Relaxed structures from a DFT study of interstitial Cr in Ta2O5 (C2/c)

They can include metastable forms and reference structures, such as a clean host or a free molecule. Learned potentials proposed many of the starting structures, and made any amorphous part.

A periodic cell (CrO120Ta48, charge +2, atomic moments summing to 1.8 μB), relaxed in r2SCAN:
169
Lattice="-12.8228 0 -0.0563 -3.7247 7.3006 -10.7666 -3.7247 -7.3006 -10.7666" pbc="T T T"
O -17.811 -0.388 -20.895
O -7.776 0.491 -20.167
O -10.567 -0.352 -19.531
O -13.077 0.265 -19.014
O -15.991 -0.267 -18.75
O -12.069 -2.09 -18.169
O -18.502 0.366 -18.191
Ta -10.23 -1.217 -17.574
Ta -16.61 1.241 -17.616
O -8.456 -0.499 -17.488
O -14.85 1.948 -17.536
Ta -6.693 -1.224 -17.385
Ta -13.07 1.232 -17.445
O -17.664 -2.087 -16.88
O -11.246 0.34 -16.854
O -17.66 2.781 -16.911
O -7.37 -2.72 -16.3
O -13.764 -0.268 -16.337
O -7.331 2.149 -16.332
O -16.638 0.273 -16.051
O -10.235 -2.168 -16.002
O -10.229 2.702 -16.022
O -12.752 -2.779 -15.484
O -6.335 -0.349 -15.461
O -12.735 2.08 -15.497
Ta -10.925 -3.668 -14.892
Ta -17.309 -1.225 -14.942
Ta -10.899 1.194 -14.908
O -15.536 2.917 -14.859
Ta -17.308 3.624 -14.934
O -9.148 -4.386 -14.804
O -15.542 -1.944 -14.827
Ta -13.768 -1.218 -14.764
O -9.12 0.491 -14.817
Ta -13.757 3.622 -14.776
Ta -7.389 -3.671 -14.72
Ta -7.349 1.205 -14.735
O -5.521 -2.779 -14.15
O -11.921 -0.348 -14.162
O -5.505 2.083 -14.152
O -11.917 4.519 -14.183
O -14.474 -4.626 -13.673
O -14.434 5.127 -13.667
O -8.029 -2.165 -13.61
O -14.429 0.283 -13.647
O -8.007 2.709 -13.624
O -17.32 -5.148 -13.354
O -17.319 -0.272 -13.368
O -17.318 4.596 -13.374
O -10.921 -2.706 -13.318
O -10.899 2.164 -13.341
O -7.015 -4.521 -12.77
O -13.423 -2.073 -12.818
O -7.008 0.347 -12.784
O -13.409 2.791 -12.817
O -6.998 5.216 -12.781
Ta -5.221 -3.62 -12.271
Ta -11.564 -6.102 -12.236
Ta -11.583 -1.183 -12.225
Ta -5.159 1.238 -12.2
O -16.21 1.946 -12.166
Ta -11.558 3.681 -12.248
Ta -5.159 6.104 -12.199
O -9.799 -5.371 -12.117
Ta -14.332 -3.662 -12.119
O -16.221 -2.973 -12.104
O -9.809 -0.495 -12.114
Ta -14.424 1.262 -12.087
O -9.786 4.381 -12.143
Ta -14.43 6.075 -12.1
Ta -8.027 -6.086 -12.029
Ta -8.028 -1.187 -12.043
Ta -8.01 3.667 -12.048
O -12.595 -4.526 -11.492
O -6.191 -2.087 -11.464
O -12.592 0.367 -11.49
O -6.174 2.777 -11.46
O -12.584 5.212 -11.492
O -15.095 -0.25 -10.962
O -15.097 4.589 -10.962
O -15.116 -5.189 -10.928
O -8.697 -2.698 -10.926
O -8.684 2.164 -10.931
O -8.671 7.025 -10.913
O -11.584 -7.044 -10.652
O -11.562 2.725 -10.66
O -11.692 -2.162 -10.648
O -5.146 0.263 -10.629
O -5.168 5.142 -10.629
O -5.064 -4.517 -10.539
Cr -16.132 -3.675 -10.203
O -7.635 -5.196 -10.099
O -14.259 -2.819 -10.07
O -7.665 -0.348 -10.087
O -14.081 2.098 -10.124
O -7.671 4.516 -10.096
Ta -12.219 1.244 -9.56
Ta -5.852 -6.125 -9.493
Ta -12.237 -3.681 -9.519
Ta -5.862 -1.203 -9.508
O -10.464 0.499 -9.451
Ta -5.83 3.634 -9.512
Ta -12.22 6.035 -9.541
O -10.475 -4.367 -9.435
Ta -8.685 -3.657 -9.355
O -4.04 -1.986 -9.423
Ta -8.692 1.219 -9.351
O -4.054 2.933 -9.417
Ta -15.102 3.636 -9.387
O -10.455 5.337 -9.441
Ta -15.067 -6.241 -9.318
Ta -15.059 -1.065 -9.324
Ta -8.685 6.047 -9.344
O -13.289 -5.222 -8.802
O -6.846 -2.773 -8.779
O -13.261 -0.326 -8.801
O -6.85 2.09 -8.772
O -13.258 4.518 -8.8
O -3.012 -4.498 -8.347
O -9.357 -2.161 -8.252
O -3.015 0.33 -8.204
O -9.363 2.709 -8.239
O -2.94 5.149 -8.211
O -12.274 -2.697 -7.968
O -12.248 2.172 -7.971
O -5.835 -5.141 -7.936
O -5.825 -0.259 -7.94
O -5.837 4.596 -7.939
O -8.335 -4.519 -7.414
O -14.772 -2.062 -7.418
O -8.34 0.348 -7.411
O -14.764 2.788 -7.427
Ta -6.503 -3.635 -6.821
Ta -12.917 -1.192 -6.827
O -11.14 -0.493 -6.765
Ta -6.521 1.249 -6.818
Ta -12.918 3.668 -6.846
O -11.145 4.379 -6.754
O -4.716 -2.931 -6.739
Ta -9.364 -1.197 -6.677
O -4.743 1.966 -6.713
Ta -9.371 3.669 -6.663
Ta -2.945 -3.621 -6.63
Ta -2.975 1.281 -6.594
O -7.518 -2.086 -6.097
O -13.942 0.354 -6.116
O -7.531 2.783 -6.078
O -10.027 -2.711 -5.575
O -10.036 2.154 -5.563
O -3.626 -0.256 -5.521
O -12.915 -2.165 -5.275
O -6.511 0.271 -5.258
O -12.929 2.702 -5.278
O -2.612 -2.785 -4.721
O -9.015 -0.357 -4.733
O -2.619 2.093 -4.684
Ta -7.171 -1.244 -4.158
Ta -13.578 1.19 -4.167
O -5.396 -1.944 -4.06
O -11.819 0.466 -4.09
Ta -3.624 -1.233 -3.957
Ta -10.041 1.177 -4.002
O -1.784 -0.346 -3.38
O -8.212 2.083 -3.396
O -4.293 0.266 -2.839
O -7.173 -0.28 -2.576
O -9.693 0.335 -2.042
O -12.478 -0.504 -1.399
O -2.427 0.379 -0.687

A periodic cell (CrO120Ta48), relaxed in r2SCAN:
169
Lattice="-12.8228 0 -0.0563 -3.7247 7.3006 -10.7666 -3.7247 -7.3006 -10.7666" pbc="T T T"
O -17.807 -0.349 -20.901
O -7.774 0.486 -20.161
O -10.573 -0.339 -19.532
O -13.086 0.277 -19.007
O -15.991 -0.266 -18.74
O -12.079 -2.08 -18.173
O -18.504 0.367 -18.207
Ta -10.237 -1.198 -17.584
Ta -16.654 1.238 -17.622
O -8.46 -0.494 -17.495
O -14.876 1.943 -17.536
Ta -6.682 -1.196 -17.41
Ta -13.096 1.245 -17.439
O -17.664 -2.08 -16.885
O -11.252 0.352 -16.856
O -17.672 2.788 -16.898
O -7.344 -2.701 -16.289
O -13.762 -0.264 -16.333
O -7.352 2.168 -16.321
O -16.654 0.276 -16.053
O -10.237 -2.161 -16.016
O -10.239 2.717 -16.019
O -12.75 -2.775 -15.488
O -6.338 -0.336 -15.465
O -12.747 2.088 -15.492
Ta -10.905 -3.669 -14.902
Ta -17.317 -1.231 -14.936
Ta -10.908 1.204 -14.91
Ta -17.31 3.639 -14.943
O -9.126 -4.371 -14.811
O -15.542 -1.932 -14.841
Ta -13.766 -1.221 -14.758
O -9.128 0.504 -14.825
O -15.544 2.925 -14.845
Ta -7.345 -3.674 -14.725
Ta -7.354 1.21 -14.735
Ta -13.766 3.632 -14.745
O -11.919 -0.34 -14.172
O -5.516 2.097 -14.152
O -11.925 4.517 -14.171
O -5.509 -2.772 -14.135
O -14.445 -4.595 -13.702
O -14.435 0.28 -13.65
O -8.03 -2.163 -13.621
O -8.02 2.714 -13.617
O -14.431 5.133 -13.633
O -17.328 -0.259 -13.371
O -17.325 4.604 -13.373
O -17.311 -5.124 -13.344
O -10.907 -2.7 -13.334
O -10.908 2.163 -13.338
O -6.99 -4.508 -12.759
O -13.4 -2.054 -12.822
O -7.016 0.353 -12.788
O -13.425 2.768 -12.801
O -7.012 5.225 -12.77
Ta -11.552 -6.088 -12.24
Ta -5.142 -3.598 -12.192
O -16.179 -2.878 -12.163
Ta -11.577 -1.191 -12.223
Ta -5.175 1.246 -12.202
O -16.218 1.934 -12.151
Ta -11.591 3.656 -12.216
Ta -5.164 6.108 -12.195
O -9.784 -5.357 -12.128
Ta -14.33 -3.643 -12.106
Ta -8.03 -1.196 -12.06
O -9.807 -0.485 -12.134
Ta -14.449 1.209 -12.055
O -9.811 4.371 -12.129
Ta -14.433 6.11 -12.065
Ta -8.004 -6.046 -12.029
Ta -8.034 3.675 -12.041
O -12.56 -4.529 -11.512
O -6.207 -2.083 -11.47
O -12.593 0.349 -11.485
O -6.191 2.791 -11.462
O -12.596 5.211 -11.488
O -15.118 -5.2 -11.063
O -15.094 -0.32 -10.973
O -15.105 4.599 -10.953
O -8.707 -2.695 -10.929
O -8.7 2.173 -10.924
O -8.668 7.049 -10.911
O -11.572 -7.034 -10.66
O -11.621 -2.169 -10.65
O -5.189 0.29 -10.627
O -11.595 2.699 -10.646
O -5.176 5.144 -10.626
O -5.033 -4.537 -10.515
Cr -16.021 -3.586 -10.197
O -7.624 -5.183 -10.096
O -14.091 -2.915 -10.076
O -7.717 -0.337 -10.101
O -14.107 2.074 -10.116
O -7.685 4.527 -10.094
Ta -5.83 -6.109 -9.491
Ta -12.207 -3.684 -9.517
O -4.185 -2.003 -9.482
Ta -5.917 -1.18 -9.51
Ta -12.273 1.185 -9.531
Ta -5.847 3.636 -9.51
O -10.476 5.369 -9.45
Ta -12.262 6.068 -9.544
Ta -15.105 -6.09 -9.378
O -10.442 -4.406 -9.443
Ta -8.683 -3.652 -9.355
Ta -15.137 -1.285 -9.383
O -10.486 0.497 -9.443
O -4.071 2.932 -9.42
Ta -15.114 3.631 -9.386
Ta -8.721 1.222 -9.345
Ta -8.703 6.067 -9.35
O -13.272 -5.218 -8.816
O -6.875 -2.769 -8.766
O -13.274 -0.366 -8.806
O -6.865 2.095 -8.772
O -13.27 4.517 -8.803
O -2.97 -4.501 -8.281
O -9.374 -2.164 -8.238
O -3.018 0.232 -8.205
O -9.377 2.721 -8.241
O -2.954 5.137 -8.21
O -12.236 -2.709 -7.96
O -12.263 2.158 -7.964
O -5.829 -5.137 -7.921
O -5.847 -0.251 -7.928
O -5.847 4.603 -7.942
O -8.345 -4.516 -7.405
O -14.758 -2.076 -7.416
O -8.359 0.352 -7.41
O -14.769 2.774 -7.442
Ta -12.923 -1.183 -6.859
Ta -12.931 3.666 -6.857
Ta -6.514 -3.629 -6.827
O -11.145 -0.484 -6.762
Ta -6.513 1.253 -6.815
O -11.155 4.377 -6.759
O -4.738 -2.899 -6.739
Ta -9.373 -1.192 -6.665
Ta -2.962 1.22 -6.664
O -4.739 1.949 -6.724
Ta -9.378 3.678 -6.659
Ta -2.969 -3.587 -6.608
O -7.528 -2.083 -6.093
O -13.942 0.35 -6.114
O -7.531 2.794 -6.087
O -10.037 -2.703 -5.55
O -10.033 2.154 -5.575
O -3.63 -0.264 -5.516
O -12.927 -2.161 -5.291
O -6.517 0.273 -5.254
O -12.933 2.71 -5.281
O -2.619 -2.773 -4.701
O -9.02 -0.353 -4.727
O -2.613 2.085 -4.688
Ta -7.188 -1.242 -4.152
Ta -13.597 1.213 -4.157
O -5.406 -1.937 -4.05
O -11.829 0.486 -4.089
Ta -10.054 1.204 -3.991
Ta -3.637 -1.217 -3.944
O -1.788 -0.337 -3.368
O -8.188 2.082 -3.412
O -4.292 0.282 -2.832
O -7.168 -0.282 -2.575
O -9.688 0.347 -2.049
O -12.487 -0.495 -1.396
O -2.423 0.383 -0.68

A periodic cell (CrO120Ta48, charge +1, atomic moments summing to 1 μB), relaxed in r2SCAN:
169
Lattice="-12.8228 0 -0.0563 -3.7247 7.3006 -10.7666 -3.7247 -7.3006 -10.7666" pbc="T T T"
O -17.808 -0.375 -20.898
O -7.772 0.482 -20.152
O -10.567 -0.349 -19.532
O -13.079 0.268 -19.014
O -15.991 -0.274 -18.748
O -12.072 -2.087 -18.17
O -18.506 0.369 -18.2
Ta -10.232 -1.213 -17.58
Ta -16.62 1.234 -17.619
O -8.457 -0.501 -17.489
O -14.856 1.944 -17.538
Ta -6.691 -1.221 -17.389
Ta -13.076 1.235 -17.445
O -17.663 -2.085 -16.883
O -11.247 0.343 -16.856
O -17.665 2.776 -16.912
O -7.358 -2.716 -16.294
O -13.761 -0.27 -16.34
O -7.336 2.143 -16.337
O -16.643 0.269 -16.053
O -10.235 -2.167 -16.008
O -10.235 2.707 -16.02
O -12.75 -2.778 -15.483
O -6.334 -0.346 -15.463
O -12.74 2.079 -15.497
Ta -10.913 -3.672 -14.895
Ta -17.311 -1.234 -14.937
Ta -10.901 1.195 -14.911
O -15.54 2.92 -14.861
Ta -17.31 3.634 -14.944
O -9.136 -4.379 -14.804
O -15.538 -1.941 -14.835
Ta -13.765 -1.22 -14.766
O -9.121 0.494 -14.821
Ta -13.759 3.621 -14.77
Ta -7.362 -3.681 -14.717
Ta -7.349 1.205 -14.737
O -11.918 -0.347 -14.168
O -5.509 2.088 -14.155
O -11.923 4.515 -14.179
O -5.517 -2.773 -14.144
O -14.451 -4.63 -13.664
O -14.431 0.283 -13.653
O -14.438 5.125 -13.661
O -8.029 -2.165 -13.615
O -8.013 2.71 -13.626
O -17.32 -0.267 -13.37
O -17.319 4.597 -13.378
O -17.316 -5.132 -13.348
O -10.915 -2.705 -13.324
O -10.903 2.159 -13.341
O -7.002 -4.513 -12.76
O -13.411 -2.065 -12.823
O -7.01 0.349 -12.789
O -13.417 2.78 -12.815
O -7.002 5.215 -12.779
Ta -11.552 -6.104 -12.239
Ta -5.176 -3.599 -12.22
Ta -11.577 -1.186 -12.223
Ta -5.164 1.241 -12.203
O -16.213 1.942 -12.163
Ta -11.573 3.664 -12.235
Ta -5.16 6.103 -12.198
O -9.789 -5.372 -12.123
Ta -14.312 -3.649 -12.107
O -16.174 -2.929 -12.142
Ta -8.03 -1.191 -12.054
O -9.808 -0.486 -12.123
Ta -14.434 1.24 -12.078
O -9.798 4.373 -12.139
Ta -14.43 6.079 -12.095
Ta -8.009 -6.068 -12.034
Ta -8.021 3.669 -12.049
O -12.573 -4.541 -11.5
O -6.197 -2.075 -11.463
O -12.6 0.355 -11.492
O -6.182 2.779 -11.463
O -12.589 5.208 -11.49
O -15.11 -0.284 -10.983
O -15.098 4.591 -10.958
O -15.131 -5.177 -10.941
O -8.698 -2.697 -10.929
O -8.693 2.17 -10.929
O -8.666 7.033 -10.914
O -11.577 -7.05 -10.655
O -11.655 -2.17 -10.652
O -11.584 2.706 -10.658
O -5.166 0.273 -10.629
O -5.169 5.137 -10.63
O -5.048 -4.54 -10.529
Cr -16.098 -3.579 -10.216
O -7.629 -5.194 -10.096
O -14.152 -2.872 -10.08
O -7.7 -0.34 -10.094
O -14.097 2.082 -10.124
O -7.673 4.519 -10.098
Ta -5.836 -6.112 -9.492
Ta -12.226 -3.686 -9.515
Ta -5.899 -1.186 -9.506
Ta -12.251 1.208 -9.542
Ta -5.837 3.631 -9.512
Ta -12.221 6.035 -9.544
O -10.457 -4.386 -9.446
Ta -8.683 -3.657 -9.358
O -4.136 -1.992 -9.384
Ta -15.106 -1.18 -9.38
O -10.478 0.498 -9.449
O -4.061 2.929 -9.419
Ta -15.107 3.63 -9.386
O -10.454 5.342 -9.443
Ta -15.071 -6.213 -9.341
Ta -8.711 1.222 -9.349
Ta -8.681 6.057 -9.35
O -13.277 -5.229 -8.805
O -6.862 -2.771 -8.771
O -13.272 -0.345 -8.809
O -6.86 2.093 -8.772
O -13.261 4.515 -8.806
O -2.995 -4.477 -8.36
O -9.365 -2.164 -8.247
O -3.004 0.289 -8.209
O -9.374 2.716 -8.238
O -2.944 5.143 -8.21
O -12.253 -2.708 -7.963
O -12.254 2.165 -7.967
O -5.834 -5.139 -7.927
O -5.851 -0.253 -7.931
O -5.839 4.596 -7.941
O -8.338 -4.52 -7.411
O -14.772 -2.082 -7.434
O -8.357 0.353 -7.41
O -14.765 2.786 -7.435
Ta -12.929 -1.187 -6.854
Ta -12.924 3.663 -6.85
Ta -6.505 -3.631 -6.823
O -11.148 -0.493 -6.768
Ta -6.517 1.255 -6.814
O -11.15 4.379 -6.756
O -4.72 -2.93 -6.73
Ta -9.371 -1.194 -6.676
O -4.743 1.955 -6.718
Ta -9.375 3.674 -6.659
Ta -2.95 -3.626 -6.635
Ta -2.965 1.245 -6.639
O -7.523 -2.085 -6.097
O -13.942 0.352 -6.113
O -7.534 2.79 -6.079
O -10.03 -2.71 -5.568
O -10.036 2.158 -5.561
O -3.627 -0.262 -5.522
O -12.928 -2.165 -5.293
O -6.517 0.272 -5.255
O -12.928 2.706 -5.277
O -2.617 -2.785 -4.723
O -9.02 -0.359 -4.731
O -2.613 2.089 -4.682
Ta -7.177 -1.247 -4.159
Ta -13.59 1.203 -4.157
O -5.399 -1.943 -4.059
O -11.824 0.476 -4.088
Ta -3.626 -1.23 -3.958
Ta -10.047 1.182 -3.996
O -1.784 -0.346 -3.375
O -8.197 2.078 -3.401
O -4.288 0.27 -2.838
O -7.168 -0.288 -2.577
O -9.688 0.329 -2.043
O -12.479 -0.504 -1.396
O -2.422 0.375 -0.683

A periodic cell (CrO120Ta48, charge +3, atomic moments summing to 2.7 μB), relaxed in r2SCAN:
169
Lattice="-12.8228 0 -0.0563 -3.7247 7.3006 -10.7666 -3.7247 -7.3006 -10.7666" pbc="T T T"
O -17.821 -0.381 -20.907
O -7.786 0.494 -20.168
O -10.568 -0.352 -19.528
O -13.078 0.269 -19.023
O -16.005 -0.263 -18.755
O -12.076 -2.089 -18.169
O -18.514 0.374 -18.188
Ta -10.231 -1.221 -17.568
Ta -16.609 1.252 -17.619
O -8.46 -0.498 -17.482
Ta -13.069 1.235 -17.454
O -14.851 1.954 -17.543
Ta -6.699 -1.226 -17.379
O -17.672 -2.084 -16.874
O -11.255 0.336 -16.855
O -17.661 2.784 -16.903
O -13.78 -0.268 -16.355
O -7.377 -2.722 -16.296
O -7.336 2.154 -16.319
O -16.633 0.278 -16.051
O -10.239 -2.168 -15.992
O -10.234 2.697 -16.027
O -12.76 -2.775 -15.484
O -6.337 -0.351 -15.458
O -12.739 2.073 -15.501
Ta -10.939 -3.663 -14.89
Ta -17.309 -1.205 -14.947
Ta -10.9 1.193 -14.911
O -15.535 2.91 -14.857
Ta -17.303 3.618 -14.922
O -9.158 -4.386 -14.794
O -15.548 -1.943 -14.816
Ta -13.779 -1.205 -14.782
O -9.125 0.489 -14.811
Ta -13.756 3.617 -14.784
Ta -7.407 -3.671 -14.721
Ta -7.355 1.204 -14.727
O -11.929 -0.356 -14.157
O -11.919 4.516 -14.187
O -5.503 -2.781 -14.123
O -5.507 2.082 -14.146
O -14.484 -4.613 -13.696
O -14.429 0.285 -13.651
O -14.44 5.128 -13.681
O -8.023 -2.165 -13.609
O -8.01 2.71 -13.621
O -17.315 -5.147 -13.355
O -17.321 -0.272 -13.361
O -17.318 4.596 -13.365
O -10.942 -2.709 -13.311
O -10.906 2.161 -13.342
O -7.007 -4.521 -12.751
O -13.45 -2.085 -12.826
O -7.009 0.347 -12.777
O -13.412 2.795 -12.82
O -7.001 5.221 -12.776
Ta -11.571 -6.124 -12.25
Ta -5.255 -3.637 -12.292
Ta -11.559 3.684 -12.252
Ta -14.306 -3.667 -12.174
Ta -11.578 -1.169 -12.226
Ta -5.16 1.241 -12.193
O -16.213 1.95 -12.168
Ta -5.158 6.103 -12.193
O -9.815 -5.371 -12.116
O -9.809 -0.5 -12.1
Ta -14.427 1.27 -12.092
O -9.789 4.382 -12.143
Ta -14.439 6.064 -12.11
Ta -8.049 -6.101 -12.012
O -16.218 -3.041 -11.976
Ta -8.018 -1.188 -12.039
Ta -8.013 3.668 -12.044
O -12.652 -4.537 -11.496
O -6.183 -2.089 -11.465
O -12.598 0.367 -11.493
O -6.178 2.778 -11.455
O -12.589 5.215 -11.495
O -15.103 -0.242 -10.963
O -15.103 4.589 -10.964
O -15.163 -5.127 -10.865
O -8.694 -2.703 -10.932
O -8.688 2.165 -10.929
O -8.68 7.017 -10.913
O -11.598 -7.042 -10.655
O -11.739 -2.172 -10.662
O -11.564 2.729 -10.659
O -5.146 0.262 -10.621
O -5.173 5.146 -10.62
O -5.064 -4.501 -10.544
O -7.642 -5.201 -10.099
Cr -16.179 -3.675 -10.076
O -14.325 -2.828 -10.066
O -7.668 -0.349 -10.085
O -14.086 2.1 -10.125
O -7.675 4.517 -10.091
Ta -12.219 1.257 -9.562
Ta -5.868 -6.136 -9.495
Ta -12.257 -3.679 -9.515
Ta -5.878 -1.192 -9.501
O -10.471 0.497 -9.451
Ta -5.832 3.634 -9.507
Ta -12.224 6.031 -9.54
O -10.493 -4.357 -9.446
Ta -8.693 -3.656 -9.359
O -4.047 -1.969 -9.39
O -4.058 2.933 -9.412
Ta -15.108 3.637 -9.385
O -10.461 5.333 -9.437
Ta -15.067 -6.27 -9.309
Ta -15.058 -1.031 -9.319
Ta -8.7 1.223 -9.348
Ta -8.691 6.038 -9.335
O -13.298 -5.224 -8.797
O -6.852 -2.771 -8.78
O -13.269 -0.327 -8.804
O -6.857 2.091 -8.767
O -13.264 4.521 -8.8
O -3.016 -4.516 -8.303
O -9.368 -2.16 -8.267
O -3.032 0.345 -8.202
O -9.372 2.712 -8.24
O -2.942 5.157 -8.21
O -12.288 -2.697 -7.971
O -12.256 2.172 -7.967
O -5.838 -5.135 -7.948
O -5.833 -0.257 -7.931
O -5.842 4.595 -7.931
O -8.342 -4.517 -7.421
O -14.779 -2.055 -7.41
O -8.348 0.347 -7.409
O -14.77 2.791 -7.423
Ta -6.507 -3.638 -6.826
Ta -12.926 -1.193 -6.817
O -11.145 -0.499 -6.764
Ta -6.532 1.252 -6.814
Ta -12.927 3.669 -6.842
O -11.153 4.381 -6.75
O -4.72 -2.93 -6.733
Ta -9.372 -1.204 -6.69
O -4.753 1.971 -6.7
Ta -9.382 3.67 -6.661
Ta -2.947 -3.604 -6.594
Ta -2.986 1.293 -6.582
O -7.52 -2.088 -6.097
O -13.947 0.356 -6.112
O -7.541 2.787 -6.073
O -10.027 -2.719 -5.586
O -10.041 2.147 -5.567
O -3.627 -0.254 -5.517
O -12.917 -2.166 -5.267
O -6.521 0.272 -5.253
O -12.934 2.704 -5.272
O -2.613 -2.781 -4.71
O -9.021 -0.37 -4.739
O -2.624 2.099 -4.673
Ta -7.161 -1.257 -4.169
Ta -13.579 1.186 -4.172
O -5.392 -1.948 -4.056
O -11.818 0.467 -4.089
Ta -10.03 1.146 -4.025
Ta -3.622 -1.222 -3.948
O -1.787 -0.343 -3.374
O -8.231 2.082 -3.396
O -4.301 0.274 -2.836
O -7.184 -0.288 -2.579
O -9.708 0.338 -2.05
O -12.48 -0.499 -1.397
O -2.433 0.383 -0.684

A periodic cell (CrO120Ta48, charge +5, atomic moments summing to 0.9 μB), relaxed in r2SCAN:
169
Lattice="-12.8228 0 -0.0563 -3.7247 7.3006 -10.7666 -3.7247 -7.3006 -10.7666" pbc="T T T"
O -17.836 -0.369 -20.933
O -7.783 0.528 -20.198
Ta -18.781 0.978 -20.041
O -10.556 -0.387 -19.509
O -13.056 0.267 -19.043
O -16.039 -0.23 -18.784
O -12.078 -2.092 -18.177
O -18.552 0.411 -18.194
Ta -16.578 1.317 -17.671
O -14.825 1.979 -17.579
Ta -10.224 -1.258 -17.541
O -8.466 -0.506 -17.496
Ta -13.039 1.225 -17.473
Ta -6.714 -1.255 -17.374
O -17.665 -2.062 -16.893
O -11.245 0.325 -16.865
O -17.658 2.809 -16.927
O -13.782 -0.26 -16.383
O -7.324 2.156 -16.365
O -7.395 -2.741 -16.313
O -16.598 0.343 -16.081
O -10.218 -2.178 -15.959
O -10.217 2.696 -16.043
O -12.756 -2.77 -15.493
O -6.326 -0.341 -15.487
O -12.718 2.069 -15.521
Ta -17.261 -1.114 -15.026
Ta -10.985 -3.661 -14.883
Ta -10.88 1.201 -14.921
O -15.509 2.9 -14.867
Ta -17.259 3.614 -14.92
O -9.197 -4.423 -14.809
O -15.538 -1.927 -14.84
Ta -13.775 -1.181 -14.8
O -9.105 0.493 -14.827
Ta -7.344 1.221 -14.753
Ta -13.725 3.616 -14.805
Ta -7.476 -3.716 -14.747
O -5.458 -2.76 -14.18
O -11.913 -0.357 -14.166
O -5.493 2.091 -14.168
O -11.907 4.519 -14.197
O -14.495 -4.614 -13.678
O -14.414 0.302 -13.672
O -14.438 5.129 -13.72
O -7.99 -2.185 -13.626
O -7.99 2.722 -13.647
O -17.313 -0.266 -13.392
O -17.303 4.603 -13.371
O -17.296 -5.155 -13.325
O -10.949 -2.719 -13.301
O -10.892 2.163 -13.35
O -6.977 -4.499 -12.766
O -13.451 -2.069 -12.849
O -6.997 0.343 -12.799
O -13.396 2.806 -12.833
O -6.99 5.236 -12.776
Ta -5.249 -3.545 -12.48
Ta -11.568 -6.136 -12.259
Ta -11.542 3.691 -12.266
Ta -14.294 -3.629 -12.184
Ta -11.565 -1.147 -12.244
Ta -5.146 1.24 -12.208
O -16.205 1.956 -12.19
Ta -5.141 6.107 -12.194
O -9.808 -5.366 -12.099
Ta -8.002 -1.19 -12.062
O -9.79 -0.507 -12.114
Ta -14.416 1.287 -12.107
Ta -7.997 3.664 -12.057
O -9.771 4.384 -12.147
Ta -14.434 6.045 -12.142
Ta -8.046 -6.08 -11.982
O -16.224 -3.047 -11.946
O -12.684 -4.54 -11.493
O -6.155 -2.109 -11.477
O -12.586 0.376 -11.507
O -6.164 2.774 -11.464
O -12.584 5.224 -11.501
O -15.094 -0.231 -10.983
O -15.095 4.585 -10.985
O -8.673 -2.706 -10.95
O -8.67 2.155 -10.948
O -8.64 7.029 -10.897
O -15.218 -5.051 -10.808
O -11.602 -7.037 -10.657
O -11.76 -2.164 -10.679
O -11.55 2.742 -10.665
O -5.105 0.24 -10.641
O -5.173 5.159 -10.616
O -4.954 -4.377 -10.45
O -7.575 -5.178 -10.104
Cr -16.277 -3.751 -10.074
O -14.377 -2.821 -10.105
O -7.637 -0.362 -10.102
O -14.079 2.103 -10.136
O -7.672 4.511 -10.095
Ta -12.201 1.274 -9.578
Ta -12.227 6.03 -9.554
Ta -5.916 -6.215 -9.466
O -10.484 -4.346 -9.461
Ta -12.236 -3.663 -9.543
Ta -5.871 -1.176 -9.516
O -10.46 0.494 -9.467
Ta -5.822 3.634 -9.511
Ta -8.683 -3.626 -9.36
O -4.005 -2.048 -9.412
Ta -8.691 1.228 -9.36
O -4.051 2.934 -9.42
Ta -15.102 3.64 -9.4
O -10.471 5.32 -9.446
Ta -15.03 -1.02 -9.343
Ta -8.709 6.001 -9.334
O -13.342 -5.194 -8.81
O -6.83 -2.77 -8.794
O -13.266 -0.327 -8.821
O -6.848 2.084 -8.779
O -13.262 4.527 -8.809
O -3.069 -4.417 -8.416
O -9.349 -2.148 -8.284
O -9.37 2.707 -8.257
O -3.05 0.318 -8.214
O -2.929 5.178 -8.232
O -5.82 -5.141 -7.967
O -12.288 -2.69 -7.993
O -12.254 2.169 -7.969
O -5.814 -0.259 -7.946
O -5.843 4.577 -7.922
O -8.32 -4.517 -7.44
O -14.766 -2.056 -7.427
O -8.332 0.344 -7.424
O -14.771 2.789 -7.434
Ta -12.928 3.663 -6.852
Ta -6.501 -3.64 -6.844
O -4.708 -2.92 -6.751
Ta -12.913 -1.187 -6.823
O -11.132 -0.498 -6.774
Ta -6.528 1.26 -6.823
O -11.156 4.379 -6.764
Ta -9.36 -1.196 -6.69
O -4.744 1.968 -6.703
Ta -9.392 3.654 -6.67
Ta -2.981 1.285 -6.602
Ta -2.939 -3.525 -6.508
O -7.503 -2.09 -6.105
O -13.939 0.355 -6.111
O -7.545 2.785 -6.081
O -10.007 -2.726 -5.609
O -10.046 2.151 -5.562
O -3.619 -0.252 -5.515
O -12.914 -2.168 -5.277
O -6.515 0.272 -5.264
O -12.946 2.715 -5.265
O -9.019 -0.365 -4.75
O -2.621 -2.763 -4.721
O -2.632 2.1 -4.674
Ta -7.146 -1.253 -4.185
Ta -13.574 1.193 -4.174
O -11.825 0.465 -4.093
O -5.381 -1.938 -4.048
Ta -10.036 1.141 -4.021
Ta -3.631 -1.169 -3.917
O -1.784 -0.333 -3.366
O -8.247 2.079 -3.389
O -4.298 0.313 -2.827
O -7.175 -0.282 -2.586
O -9.707 0.336 -2.057
O -12.467 -0.494 -1.402
O -2.392 0.425 -0.67
